Relaxed crystal structures

MnGe3O8 (Cmmm), relaxed in r2SCAN:
{"group": "Cmmm", "cell": {"a": 6.224, "b": 6.233, "c": 5.75}, "sites": [["Mn", "2a", 0, 0, 0], ["Ge", "2d", 0, 0, 0.5], ["Ge", "4l", 0, 0.5, 0.2496], ["O", "4g", 0.3061, 0, 0], ["O", "4h", 0.306, 0, 0.5], ["O", "8n", 0, 0.1941, 0.2508]]}

TiGe3O8 (Cmmm), relaxed in r2SCAN:
{"group": "Cmmm", "cell": {"a": 6.321, "b": 6.287, "c": 5.796}, "sites": [["Ti", "2a", 0, 0, 0], ["Ge", "2d", 0, 0, 0.5], ["Ge", "4l", 0, 0.5, 0.2521], ["O", "4g", 0.3107, 0, 0], ["O", "4h", 0.3048, 0, 0.5], ["O", "8n", 0, 0.1971, 0.2562]]}

MnGe2O6 (P42/mnm), relaxed in r2SCAN:
{"group": "P4_2/mnm", "cell": {"a": 4.402, "c": 8.631}, "sites": [["Mn", "2a", 0, 0, 0], ["Ge", "4e", 0, 0, 0.3335], ["O", "4f", 0.3061, 0.3061, 0], ["O", "8j", 0.306, 0.306, 0.3326]]}

MnGeO4 (Cmmm), relaxed in r2SCAN:
{"group": "Cmmm", "cell": {"a": 6.216, "b": 6.25, "c": 2.864}, "sites": [["Mn", "2a", 0, 0, 0], ["Ge", "2c", 0.5, 0, 0.5], ["O", "4g", 0.3061, 0, 0], ["O", "4j", 0, 0.1943, 0.5]]}
